Relaxed structures from a DFT study of the I2 stacking fault on (0001) in a random wurtzite Zn0.833Mg0.167O alloy

They can include metastable forms and reference structures, such as a clean host or a free molecule. Learned potentials proposed many of the starting structures, and made any amorphous part.

The alloy (Mg12O72Zn60), relaxed in r2SCAN:
144
Lattice="9.7193 -5.6115 0 0 11.2229 0 0 1.8705 15.6251" pbc="T T T"
Zn 6.482 -1.874 0.311
Zn 1.631 0.935 0.304
Zn 4.849 0.934 0.312
Mg 8.111 0.919 0.297
Zn -0.001 3.73 0.303
Zn 3.238 3.737 0.323
Zn 6.468 3.746 0.311
Zn 1.62 6.547 0.313
Zn 4.856 6.548 0.301
Zn 8.095 6.553 0.301
Mg 0.021 9.351 0.293
Zn 3.253 9.36 0.301
O 6.484 -1.86 2.286
O 9.717 -1.866 2.281
O 1.611 0.927 2.28
O 4.86 0.933 2.285
O 8.087 0.944 2.268
O 3.243 3.735 2.299
O 6.491 3.735 2.29
O 9.705 3.746 2.262
O 1.617 6.55 2.297
O 4.867 6.549 2.278
O 8.1 6.548 2.278
O 3.237 9.35 2.277
Zn 9.714 -3.735 2.905
Zn 4.852 -0.936 2.904
Zn 8.106 -0.917 2.918
Zn 3.232 1.848 2.909
Mg 6.471 1.868 2.9
Zn 9.704 1.88 2.912
Zn 1.616 4.672 2.915
Zn 4.876 4.677 2.905
Mg 8.099 4.687 2.895
Zn 3.25 7.483 2.908
Zn 6.488 7.493 2.902
Zn 1.608 10.271 2.905
O 4.86 -0.938 4.881
O 8.101 -0.929 4.898
O 0.004 1.867 4.883
O 3.241 1.866 4.884
O 6.471 1.877 4.868
O 9.717 1.876 4.894
O 1.634 4.678 4.89
O 4.857 4.671 4.885
O 8.097 4.683 4.864
O 3.239 7.475 4.883
O 6.487 7.48 4.88
O 1.617 10.279 4.881
Zn 6.475 -1.877 5.509
Zn 1.626 0.924 5.506
Zn 4.861 0.932 5.511
Zn 8.082 0.955 5.522
Zn 0.014 3.74 5.503
Mg 3.243 3.729 5.491
Zn 6.486 3.748 5.515
Zn 9.704 3.755 5.518
Mg 1.617 6.546 5.487
Zn 4.869 6.545 5.499
Zn 8.104 6.543 5.519
Zn 3.243 9.346 5.504
O 6.478 -1.873 7.485
O 9.718 -1.861 7.483
O 1.623 0.938 7.484
O 4.86 0.932 7.487
O 8.108 0.934 7.496
O 3.245 3.738 7.462
O 6.485 3.74 7.491
O 9.715 3.743 7.493
O 4.858 6.539 7.48
O 1.609 6.551 7.457
O 8.101 6.551 7.492
O 3.232 9.348 7.482
Zn 4.852 -0.945 8.106
Mg 8.093 -0.937 8.09
Zn 0.008 1.885 8.111
Zn 3.243 1.877 8.118
Zn 6.481 1.864 8.116
Zn 1.634 4.681 8.099
Zn 4.856 4.668 8.116
Zn 8.099 4.686 8.133
Mg 0.006 7.487 8.102
Zn 3.23 7.468 8.1
Zn 6.469 7.481 8.111
Zn 1.618 10.292 8.115
O 4.859 -0.936 10.09
O 8.104 -0.933 10.065
O -0.001 1.866 10.095
O 3.238 1.871 10.096
O 6.485 1.872 10.102
O 9.702 1.881 10.077
O 1.623 4.683 10.084
O 4.86 4.675 10.097
O 8.111 4.667 10.117
O 3.236 7.486 10.084
O 6.48 7.481 10.095
O 1.604 10.295 10.099
Zn 8.103 -2.793 10.715
Zn 3.232 -0.01 10.717
Zn 6.487 -0.007 10.716
Zn 1.612 2.813 10.716
Zn 4.863 2.801 10.731
Mg 8.093 2.802 10.745
Zn 0.001 5.622 10.714
Zn 3.241 5.621 10.721
Zn 6.486 5.608 10.721
Mg 9.714 5.622 10.735
Zn 1.611 8.414 10.711
Zn 4.857 8.416 10.717
O 8.1 -2.812 12.699
O 3.252 0.008 12.702
O 6.48 -0.001 12.697
O 1.635 2.812 12.7
O 4.85 2.8 12.716
O 8.096 2.801 12.717
O 0.008 5.607 12.696
O 3.239 5.61 12.701
O 6.476 5.61 12.71
O 9.717 5.612 12.709
O 1.614 8.419 12.697
O 4.856 8.423 12.7
Zn 6.484 -1.871 13.319
Zn 1.624 0.938 13.324
Mg 4.872 0.932 13.326
Zn 8.106 0.916 13.334
Zn 0.005 3.73 13.319
Zn 6.467 3.738 13.346
Mg 3.244 3.752 13.329
Zn 8.092 6.545 13.35
Zn 1.625 6.552 13.329
Zn 4.852 6.555 13.325
Zn 3.23 9.359 13.322
Zn 0 9.35 13.352
O 6.476 -1.87 15.298
O 1.628 0.936 15.302
O 4.869 0.936 15.291
O 8.102 0.929 15.307
O 0.004 3.734 15.298
O 3.241 3.746 15.294
O 6.488 3.734 15.327
O 9.717 3.742 15.322
O 1.62 6.546 15.309
O 4.853 6.547 15.305
O 8.109 6.54 15.326
O 3.237 9.354 15.303

The alloy (Mg12O72Zn60), relaxed in r2SCAN:
144
Lattice="9.7193 -5.6115 0 0 11.2229 0 1.6199 -0.9352 15.6262" pbc="T T T"
Zn 8.096 -4.669 0.301
Zn 3.254 -1.863 0.301
Zn 6.482 -1.874 0.309
Zn 9.72 -1.882 0.301
Zn 1.632 0.935 0.304
Zn 4.849 0.933 0.312
Mg 8.111 0.918 0.297
Zn 3.238 3.737 0.322
Zn 6.469 3.745 0.312
Mg 9.742 3.738 0.294
Zn 1.621 6.546 0.313
Zn 4.857 6.547 0.3
O 8.099 -4.674 2.278
O 6.482 -1.86 2.285
O 9.717 -1.866 2.28
O 1.611 0.927 2.28
O 4.859 0.933 2.284
O 8.087 0.943 2.268
O 3.241 3.735 2.298
O 6.49 3.735 2.291
O 9.705 3.745 2.263
O 1.616 6.55 2.296
O 4.865 6.549 2.277
O 3.237 9.35 2.276
Zn 6.487 -3.73 2.9
Zn 9.713 -3.734 2.904
Zn 4.851 -0.936 2.904
Zn 8.105 -0.917 2.918
Zn 3.232 1.849 2.909
Mg 6.47 1.867 2.899
Zn 9.704 1.879 2.912
Zn 1.615 4.673 2.917
Zn 4.874 4.678 2.904
Mg 8.099 4.687 2.894
Zn 3.248 7.482 2.91
Zn 1.608 10.271 2.904
O 6.483 -3.742 4.877
O 9.722 -3.742 4.882
O 4.856 -0.938 4.881
O 8.098 -0.93 4.897
O 3.241 1.868 4.884
O 6.47 1.876 4.868
O 9.715 1.875 4.895
O 1.63 4.68 4.892
O 4.854 4.672 4.884
O 8.096 4.683 4.862
O 3.234 7.475 4.885
O 1.617 10.28 4.88
Zn 8.102 -4.678 5.512
Zn 6.472 -1.876 5.507
Zn 9.731 -1.87 5.508
Zn 1.625 0.925 5.501
Zn 4.86 0.931 5.512
Zn 8.081 0.952 5.522
Mg 3.24 3.731 5.492
Zn 6.484 3.748 5.509
Zn 9.704 3.754 5.515
Mg 1.613 6.547 5.495
Zn 4.864 6.547 5.497
Zn 3.241 9.345 5.509
O 8.098 -4.668 7.487
O 6.47 -1.874 7.482
O 9.712 -1.859 7.487
O 1.623 0.941 7.48
O 4.86 0.932 7.487
O 8.105 0.93 7.497
O 3.239 3.742 7.462
O 6.482 3.741 7.485
O 9.716 3.744 7.49
O 4.851 6.542 7.479
O 1.601 6.554 7.466
O 3.229 9.347 7.486
Zn 9.726 -3.73 8.104
Zn 1.614 -0.922 8.114
Zn 4.849 -0.944 8.112
Mg 8.081 -0.942 8.096
Zn 3.243 1.879 8.113
Zn 6.483 1.867 8.111
Mg 9.711 1.88 8.11
Zn 1.63 4.681 8.111
Zn 4.855 4.67 8.108
Zn 8.1 4.686 8.114
Zn 3.227 7.467 8.112
Zn 6.465 7.481 8.107
O 6.481 -3.741 10.09
O 9.726 -3.738 10.089
O 4.862 -0.937 10.095
O 8.111 -0.93 10.072
O 3.248 1.874 10.092
O 6.486 1.869 10.098
O 9.737 1.858 10.087
O 1.607 4.686 10.097
O 4.862 4.68 10.089
O 8.104 4.672 10.098
O 3.223 7.488 10.097
O 1.621 10.279 10.098
Zn 9.725 -5.605 10.716
Zn 8.103 -2.798 10.713
Zn 3.235 0.001 10.717
Zn 6.491 -0.008 10.728
Mg 9.709 0 10.745
Zn 1.63 2.814 10.714
Zn 4.869 2.813 10.723
Zn 8.119 2.795 10.721
Zn 3.24 5.611 10.711
Zn 6.484 5.612 10.719
Mg 1.612 8.421 10.741
Zn 4.852 8.407 10.717
O 4.872 -2.799 12.702
O 8.1 -2.804 12.695
O 3.257 0.005 12.702
O 6.472 -0.007 12.713
O 9.716 -0.005 12.716
O 1.63 2.801 12.699
O 4.862 2.804 12.703
O 8.099 2.803 12.709
O 3.236 5.614 12.698
O 6.479 5.618 12.702
O 9.722 5.604 12.702
O 1.617 8.416 12.713
Zn 8.107 -4.674 13.318
Zn 3.245 -1.869 13.326
Mg 6.492 -1.874 13.326
Zn 9.727 -1.89 13.333
Zn 1.627 0.925 13.32
Mg 4.866 0.946 13.328
Zn 8.088 0.932 13.347
Zn 3.248 3.746 13.329
Zn 6.476 3.749 13.324
Zn 4.853 6.553 13.323
Zn 9.713 3.74 13.353
Zn 1.621 6.541 13.354
O 8.097 -4.676 15.298
O 3.248 -1.87 15.304
O 6.489 -1.87 15.291
O 9.723 -1.877 15.307
O 1.625 0.928 15.299
O 4.862 0.94 15.294
O 8.108 0.927 15.328
O 3.242 3.74 15.309
O 6.474 3.74 15.305
O 9.729 3.734 15.329
O 1.618 6.547 15.323
O 4.857 6.548 15.303

The alloy (Mg12O72Zn60), relaxed in r2SCAN:
144
Lattice="9.7193 -5.6115 0 0 11.2229 0 -1.6199 -0.9352 15.6261" pbc="T T T"
Zn 8.095 -4.67 0.301
Zn 3.253 -1.863 0.301
Zn 6.481 -1.873 0.31
Zn 1.631 0.936 0.304
Zn 4.848 0.934 0.311
Mg 8.109 0.918 0.297
Zn -0.001 3.73 0.301
Zn 3.237 3.737 0.322
Zn 6.468 3.744 0.311
Zn 1.62 6.546 0.314
Zn 4.856 6.547 0.301
Mg 0.021 9.35 0.294
O 8.1 -4.674 2.278
O 3.239 -1.873 2.277
O 6.483 -1.86 2.285
O 1.612 0.927 2.28
O 4.86 0.933 2.283
O 8.087 0.943 2.268
O -0.002 3.746 2.28
O 3.243 3.734 2.299
O 6.491 3.734 2.29
O 1.617 6.549 2.297
O 4.867 6.548 2.277
O -0.014 9.357 2.263
Zn 6.488 -3.729 2.901
Zn 1.609 -0.952 2.903
Zn 4.852 -0.935 2.905
Zn 8.106 -0.917 2.919
Zn 3.233 1.848 2.91
Zn -0.005 1.876 2.902
Mg 6.471 1.867 2.901
Zn 1.617 4.672 2.915
Zn 4.876 4.677 2.905
Mg 8.099 4.686 2.894
Zn -0.016 7.49 2.912
Zn 3.25 7.483 2.908
O 6.486 -3.74 4.879
O 1.619 -0.945 4.879
O 4.86 -0.936 4.882
O 8.101 -0.93 4.898
O 0.006 1.867 4.88
O 3.244 1.865 4.885
O 6.472 1.876 4.869
O 1.635 4.677 4.89
O 4.858 4.671 4.885
O 8.097 4.682 4.863
O -0.003 7.485 4.894
O 3.239 7.475 4.883
Zn 8.104 -4.679 5.511
Zn 3.245 -1.877 5.505
Zn 6.475 -1.875 5.512
Zn 1.628 0.924 5.502
Zn 4.864 0.931 5.518
Zn 8.081 0.953 5.525
Zn 0.015 3.739 5.502
Mg 3.244 3.728 5.491
Zn 6.486 3.746 5.514
Mg 1.617 6.546 5.486
Zn 4.869 6.546 5.498
Zn -0.014 9.365 5.514
O 8.102 -4.668 7.485
O 3.233 -1.876 7.482
O 6.478 -1.869 7.487
O 1.627 0.937 7.48
O 4.864 0.932 7.494
O 8.108 0.932 7.5
O 0.001 3.747 7.482
O 3.246 3.737 7.462
O 6.486 3.739 7.491
O 4.858 6.54 7.48
O 1.609 6.55 7.456
O -0.002 9.353 7.489
Zn 6.47 -3.74 8.105
Zn 1.616 -0.93 8.111
Zn 4.848 -0.947 8.117
Mg 8.098 -0.941 8.094
Zn 0.012 1.878 8.104
Zn 3.244 1.876 8.118
Zn 6.485 1.868 8.129
Zn 1.634 4.68 8.097
Zn 4.858 4.669 8.113
Zn 8.105 4.691 8.118
Mg 0.007 7.486 8.102
Zn 3.23 7.467 8.101
O 6.483 -3.738 10.09
O 1.617 -0.937 10.094
O 4.862 -0.933 10.1
O 8.081 -0.924 10.071
O 0.003 1.876 10.088
O 3.24 1.872 10.098
O 6.493 1.861 10.116
O 1.616 4.685 10.082
O 4.859 4.674 10.095
O 8.098 4.669 10.1
O -0.021 7.492 10.076
O 3.233 7.481 10.085
Zn 4.856 -2.81 10.713
Zn 8.106 -2.79 10.714
Zn -0.007 0.006 10.718
Zn 3.239 -0.003 10.729
Mg 6.472 -0.005 10.744
Zn 1.621 2.82 10.72
Zn 4.868 2.8 10.723
Mg 8.096 2.813 10.745
Zn -0.012 5.617 10.708
Zn 3.238 5.612 10.719
Zn 6.482 5.617 10.717
Zn 1.603 8.405 10.719
O 4.857 -2.806 12.697
O 8.108 -2.809 12.698
O 0.015 0.007 12.703
O 3.229 -0.005 12.715
O 6.476 -0.006 12.716
O 1.619 2.807 12.701
O 4.857 2.804 12.712
O 8.096 2.805 12.717
O -0.007 5.615 12.694
O 3.236 5.618 12.701
O 6.48 5.604 12.702
O 1.63 8.424 12.702
Zn 8.104 -4.685 13.319
Mg 3.25 -1.873 13.325
Zn 6.484 -1.89 13.332
Mg 1.624 0.949 13.328
Zn 4.847 0.932 13.345
Zn 0.006 3.749 13.328
Zn 3.234 3.75 13.325
Zn 4.865 6.548 13.32
Zn 1.609 6.553 13.323
Zn 0.004 9.356 13.327
Zn 8.098 0.93 13.355
Zn 6.471 3.74 13.354
O 8.103 -4.683 15.299
O 3.248 -1.869 15.291
O 6.481 -1.877 15.307
O 1.621 0.941 15.294
O 4.868 0.927 15.327
O 8.096 0.935 15.324
O 0.001 3.74 15.309
O 3.233 3.741 15.305
O 6.489 3.734 15.329
O 1.616 6.548 15.303
O 4.856 6.547 15.299
O 0.008 9.353 15.305

The alloy (Mg12O72Zn60), relaxed in r2SCAN:
144
Lattice="9.7193 -5.6115 0 0 11.2229 0 1.6199 0.9352 15.6261" pbc="T T T"
Zn 6.484 -1.872 0.307
Zn 9.714 -1.879 0.299
Zn 1.629 0.932 0.302
Zn 4.852 0.937 0.31
Mg 8.113 0.92 0.313
Zn 3.236 3.737 0.319
Zn 6.472 3.741 0.308
Mg 9.741 3.736 0.307
Zn 1.617 6.549 0.309
Zn 4.857 6.546 0.3
Zn 8.095 6.548 0.298
Zn 3.249 9.36 0.301
O 6.485 -1.859 2.283
O 9.715 -1.865 2.279
O 1.611 0.926 2.278
O 4.862 0.935 2.282
O 8.088 0.944 2.279
O 3.242 3.734 2.295
O 6.492 3.733 2.29
O 9.705 3.744 2.272
O 4.866 6.548 2.277
O 8.1 6.546 2.276
O 1.614 6.551 2.295
O 3.237 9.351 2.277
Zn 9.713 -3.735 2.9
Zn 4.852 -0.936 2.902
Zn 8.106 -0.918 2.924
Zn 3.232 1.848 2.905
Mg 6.47 1.868 2.906
Zn 9.706 1.879 2.924
Zn 1.615 4.673 2.912
Zn 4.875 4.676 2.9
Mg 8.098 4.687 2.898
Zn 3.249 7.482 2.906
Zn 6.488 7.493 2.897
Zn 1.609 10.272 2.908
O 9.724 -3.744 4.878
O 4.86 -0.937 4.879
O 8.101 -0.929 4.903
O 3.243 1.866 4.881
O 6.473 1.875 4.874
O 9.716 1.874 4.906
O 1.633 4.678 4.888
O 4.856 4.67 4.88
O 8.098 4.682 4.867
O 3.238 7.475 4.881
O 6.486 7.481 4.875
O 1.618 10.279 4.883
Zn 6.473 -1.877 5.508
Zn 9.734 -1.873 5.504
Zn 1.627 0.926 5.501
Zn 4.86 0.931 5.513
Zn 8.081 0.952 5.534
Mg 3.243 3.729 5.489
Zn 6.484 3.748 5.512
Zn 9.706 3.755 5.524
Mg 1.619 6.545 5.49
Zn 4.868 6.545 5.495
Zn 8.103 6.546 5.512
Zn 3.245 9.345 5.505
O 6.475 -1.875 7.483
O 9.718 -1.866 7.484
O 1.627 0.941 7.479
O 4.86 0.933 7.488
O 8.109 0.928 7.512
O 3.243 3.739 7.459
O 6.482 3.742 7.487
O 9.72 3.745 7.501
O 1.611 6.549 7.459
O 4.856 6.539 7.476
O 8.099 6.555 7.486
O 3.236 9.347 7.482
Zn 9.729 -3.736 8.105
Mg 8.091 -0.951 8.092
Zn 4.854 -0.943 8.109
Zn 3.244 1.88 8.115
Zn 6.48 1.871 8.116
Mg 9.729 1.875 8.102
Zn 1.632 4.679 8.099
Zn 4.854 4.669 8.112
Zn 8.097 4.689 8.118
Zn 3.232 7.468 8.103
Zn 6.466 7.478 8.106
Zn 1.627 10.3 8.112
O 9.719 -3.744 10.084
O 4.868 -0.931 10.087
O 8.097 -0.927 10.063
O 3.24 1.879 10.089
O 6.489 1.869 10.094
O 9.711 1.885 10.07
O 1.611 4.684 10.078
O 4.855 4.676 10.087
O 8.109 4.671 10.094
O 3.237 7.484 10.082
O 6.476 7.478 10.084
O 1.622 10.29 10.089
Zn 6.493 -1.876 10.712
Zn 9.705 -1.87 10.702
Zn 1.625 0.936 10.715
Zn 4.859 0.943 10.718
Mg 8.114 0.934 10.704
Zn 6.48 3.746 10.713
Mg 9.731 3.743 10.71
Zn 3.224 3.754 10.717
Zn 4.854 6.547 10.714
Zn 8.096 6.542 10.71
Zn 1.604 6.56 10.706
Zn 3.247 9.359 10.709
O 6.479 -1.865 12.694
O 9.712 -1.869 12.686
O 1.619 0.933 12.699
O 4.877 0.946 12.702
O 8.088 0.931 12.677
O 3.239 3.742 12.697
O 6.474 3.732 12.7
O 9.722 3.739 12.685
O 4.858 6.54 12.696
O 8.102 6.541 12.696
O 1.614 6.551 12.692
O 3.242 9.353 12.694
Zn 8.094 -2.812 13.315
Zn 3.256 0.009 13.313
Mg 6.482 -0.004 13.327
Zn 9.708 0.003 13.32
Zn 1.612 2.811 13.314
Mg 4.851 2.812 13.321
Zn 8.105 2.803 13.331
Zn 3.229 5.613 13.323
Zn 6.483 5.602 13.32
Zn 9.717 5.604 13.34
Zn 1.624 8.419 13.337
Zn 4.864 8.411 13.317
O 8.097 -2.805 15.299
O 3.243 -0.003 15.3
O 6.487 0.002 15.294
O 9.721 0.001 15.301
O 1.622 2.8 15.299
O 4.86 2.809 15.291
O 8.113 2.794 15.32
O 3.239 5.611 15.31
O 6.475 5.608 15.306
O 9.733 5.6 15.323
O 1.613 8.42 15.317
O 4.858 8.418 15.304

The alloy (Mg12O72Zn60), relaxed in r2SCAN:
144
Lattice="9.7193 -5.6115 0 0 11.2229 0 -1.6199 0.9352 15.6257" pbc="T T T"
Zn 8.095 -4.673 0.297
Zn 3.252 -1.862 0.301
Zn 6.484 -1.87 0.304
Zn 1.63 0.932 0.303
Zn 4.853 0.936 0.307
Mg 8.113 0.922 0.312
Zn -0.005 3.732 0.302
Zn 3.238 3.735 0.32
Zn 6.473 3.743 0.308
Zn 1.617 6.548 0.312
Zn 4.858 6.546 0.3
Mg 0.022 9.348 0.307
O 8.099 -4.676 2.276
O 6.484 -1.858 2.281
O 1.611 0.925 2.279
O 4.861 0.934 2.281
O 8.088 0.945 2.279
O -0.004 3.746 2.281
O 3.242 3.734 2.296
O 6.492 3.734 2.29
O 4.866 6.549 2.277
O 1.614 6.551 2.297
O -0.014 9.355 2.272
O 3.237 9.351 2.277
Zn 6.488 -3.729 2.896
Zn 4.852 -0.935 2.901
Zn 8.105 -0.918 2.923
Zn 3.232 1.848 2.905
Zn -0.006 1.876 2.9
Mg 6.47 1.869 2.904
Zn 1.616 4.672 2.914
Zn 4.875 4.676 2.9
Mg 8.098 4.687 2.898
Zn -0.014 7.491 2.925
Zn 3.249 7.482 2.907
Zn 1.609 10.271 2.909
O 6.485 -3.742 4.874
O 4.859 -0.937 4.878
O 8.1 -0.93 4.903
O 0.004 1.867 4.879
O 3.242 1.866 4.881
O 6.472 1.875 4.873
O 1.633 4.678 4.889
O 4.855 4.671 4.88
O 8.098 4.682 4.867
O -0.004 7.486 4.907
O 3.237 7.475 4.882
O 1.618 10.278 4.884
Zn 8.103 -4.677 5.513
Zn 6.473 -1.877 5.508
Zn 1.626 0.926 5.501
Zn 4.86 0.931 5.513
Zn 8.08 0.952 5.532
Zn 0.015 3.738 5.504
Mg 3.242 3.729 5.489
Zn 6.484 3.748 5.51
Mg 1.618 6.544 5.491
Zn 4.868 6.545 5.494
Zn 3.245 9.345 5.505
Zn -0.014 9.366 5.526
O 8.098 -4.668 7.486
O 6.474 -1.874 7.482
O 1.626 0.94 7.479
O 4.86 0.933 7.488
O 8.107 0.928 7.51
O -0.001 3.745 7.484
O 3.243 3.738 7.459
O 6.482 3.743 7.485
O 1.609 6.547 7.461
O 4.855 6.539 7.475
O 3.235 9.346 7.483
O -0.001 9.355 7.504
Mg 8.091 -0.951 8.09
Zn 1.626 -0.923 8.111
Zn 4.852 -0.943 8.109
Zn 0.009 1.875 8.107
Zn 3.243 1.879 8.116
Zn 6.479 1.872 8.113
Zn 1.633 4.676 8.103
Zn 4.854 4.67 8.11
Zn 8.095 4.69 8.118
Mg 0.008 7.483 8.104
Zn 3.231 7.466 8.102
Zn 6.465 7.479 8.105
O 1.62 -0.934 10.088
O 4.862 -0.928 10.087
O 8.096 -0.927 10.06
O -0.002 1.868 10.086
O 3.24 1.877 10.089
O 6.49 1.872 10.092
O 1.616 4.676 10.083
O 4.857 4.678 10.085
O 8.105 4.672 10.094
O -0.012 7.491 10.072
O 3.235 7.479 10.081
O 6.475 7.482 10.084
Zn 3.245 -1.872 10.707
Zn 6.489 -1.868 10.706
Zn 1.621 0.934 10.718
Zn 4.867 0.95 10.715
Mg 8.105 0.929 10.704
Zn -0.019 3.744 10.707
Zn 3.239 3.75 10.721
Zn 6.476 3.746 10.715
Zn 4.855 6.548 10.714
Zn 8.092 6.543 10.712
Zn 1.602 6.553 10.705
Mg 0.008 9.351 10.703
O 8.101 -4.678 12.697
O 3.237 -1.868 12.691
O 6.476 -1.868 12.689
O 1.636 0.945 12.701
O 4.854 0.936 12.699
O 8.1 0.938 12.676
O 0 3.743 12.691
O 3.233 3.734 12.702
O 6.487 3.741 12.703
O 1.616 6.542 12.692
O 4.862 6.542 12.696
O 0.004 9.353 12.676
Zn 8.096 -2.801 13.315
Zn 0.016 0.002 13.315
Mg 3.243 -0.007 13.318
Zn 6.484 0.004 13.321
Mg 1.609 2.811 13.32
Zn 4.862 2.811 13.33
Zn 8.115 2.802 13.338
Zn -0.011 5.612 13.328
Zn 3.24 5.607 13.32
Zn 6.48 5.613 13.338
Zn 1.619 8.413 13.322
Zn 4.854 8.414 13.313
O 4.857 -2.804 15.298
O 8.103 -2.811 15.3
O 0.004 -0.003 15.3
O 3.247 0.001 15.288
O 6.483 0.002 15.303
O 1.62 2.809 15.29
O 4.874 2.796 15.322
O 8.095 2.808 15.316
O 0 5.611 15.312
O 3.235 5.609 15.305
O 6.494 5.602 15.323
O 1.618 8.418 15.305

The alloy (Mg12O72Zn60), relaxed in r2SCAN:
144
Lattice="9.7193 -5.6115 0 0 11.2229 0 0 -1.8705 15.6258" pbc="T T T"
Zn 8.094 -4.673 0.299
Zn 3.252 -1.862 0.299
Zn 6.484 -1.87 0.304
Zn 9.715 -1.879 0.3
Zn 1.63 0.933 0.304
Zn 4.853 0.936 0.308
Mg 8.114 0.921 0.313
Zn 3.237 3.737 0.319
Zn 6.473 3.743 0.31
Zn 1.617 6.548 0.309
Zn 4.857 6.547 0.3
Mg 0.023 9.348 0.309
O 8.099 -4.677 2.277
O 3.237 -1.872 2.275
O 6.484 -1.859 2.281
O 9.715 -1.866 2.28
O 1.611 0.925 2.28
O 4.862 0.934 2.281
O 8.088 0.944 2.279
O 3.242 3.734 2.296
O 6.493 3.734 2.291
O 9.706 3.744 2.273
O 4.866 6.548 2.277
O 1.614 6.551 2.295
Zn 6.488 -3.729 2.897
Zn 9.713 -3.735 2.901
Zn 1.61 -0.952 2.909
Zn 4.852 -0.936 2.901
Zn 8.105 -0.919 2.922
Zn 3.233 1.848 2.905
Mg 6.47 1.868 2.905
Zn 9.706 1.878 2.924
Zn 1.616 4.673 2.912
Zn 4.875 4.676 2.901
Mg 8.099 4.687 2.9
Zn 3.249 7.482 2.906
O 6.485 -3.742 4.874
O 1.618 -0.945 4.884
O 4.859 -0.938 4.878
O 8.1 -0.93 4.901
O 0.004 1.867 4.879
O 3.242 1.865 4.881
O 6.473 1.874 4.873
O 9.716 1.874 4.906
O 1.633 4.678 4.888
O 4.856 4.671 4.881
O 8.098 4.682 4.868
O 3.237 7.475 4.881
Zn 8.102 -4.677 5.513
Zn 3.245 -1.878 5.505
Zn 6.473 -1.877 5.508
Zn 1.627 0.926 5.501
Zn 4.86 0.93 5.513
Zn 8.081 0.951 5.532
Zn 0.015 3.739 5.503
Mg 3.242 3.728 5.488
Zn 6.484 3.748 5.511
Zn 9.706 3.755 5.526
Mg 1.619 6.544 5.491
Zn 4.867 6.546 5.494
O 8.096 -4.667 7.486
O 3.235 -1.876 7.483
O 6.475 -1.874 7.483
O 1.625 0.94 7.479
O 4.86 0.932 7.488
O 8.108 0.927 7.51
O -0.001 3.746 7.483
O 3.242 3.737 7.459
O 6.481 3.741 7.486
O 1.61 6.548 7.461
O 4.854 6.539 7.476
O -0.001 9.355 7.504
Zn 6.463 -3.742 8.107
Mg 8.091 -0.951 8.093
Zn 1.626 -0.923 8.112
Zn 4.853 -0.945 8.112
Zn 0.008 1.876 8.102
Zn 3.243 1.877 8.115
Zn 6.48 1.869 8.113
Zn 1.633 4.677 8.101
Zn 4.853 4.669 8.108
Zn 8.095 4.689 8.116
Mg 0.008 7.483 8.105
Zn 3.23 7.468 8.104
O 6.471 -3.738 10.085
O 9.715 -3.741 10.081
O 1.618 -0.933 10.09
O 4.865 -0.932 10.089
O 8.101 -0.927 10.063
O 3.24 1.874 10.089
O 6.492 1.867 10.093
O 9.706 1.88 10.073
O 1.616 4.68 10.081
O 4.854 4.674 10.083
O 8.104 4.673 10.092
O 3.234 7.484 10.082
Zn 8.089 -4.677 10.704
Zn 3.242 -1.865 10.715
Zn 6.497 -1.863 10.717
Zn 9.708 -1.869 10.707
Zn 1.616 0.941 10.713
Zn 4.868 0.945 10.715
Mg 8.108 0.927 10.712
Zn 3.231 3.745 10.716
Zn 6.475 3.742 10.707
Zn 4.851 6.542 10.712
Zn 1.602 6.557 10.706
Mg 0.006 9.352 10.704
O 8.095 -4.677 12.689
O 3.256 -1.859 12.699
O 6.475 -1.869 12.699
O 1.62 0.934 12.696
O 4.855 0.928 12.7
O 8.106 0.936 12.685
O -0.001 3.746 12.691
O 3.239 3.736 12.697
O 6.484 3.735 12.695
O 1.621 6.551 12.692
O 4.857 6.55 12.693
O 0.001 9.35 12.678
Zn 9.715 -5.614 13.317
Mg 4.862 -2.811 13.317
Zn 8.099 -2.807 13.319
Mg 3.233 0.006 13.321
Zn 6.487 0.01 13.334
Zn 1.611 2.804 13.324
Zn 4.864 2.8 13.32
Zn 8.105 2.805 13.342
Zn 0.005 5.614 13.339
Zn 3.24 5.607 13.318
Zn 6.473 5.605 13.314
Zn 1.633 8.43 13.316
O 4.867 -2.803 15.287
O 8.102 -2.804 15.302
O 0.003 -0.006 15.3
O 3.241 0.003 15.291
O 6.495 -0.009 15.323
O 9.714 0.003 15.317
O 1.62 2.805 15.31
O 4.856 2.803 15.306
O 8.115 2.796 15.323
O 3.237 5.613 15.304
O 6.477 5.612 15.299
O 1.624 8.416 15.301
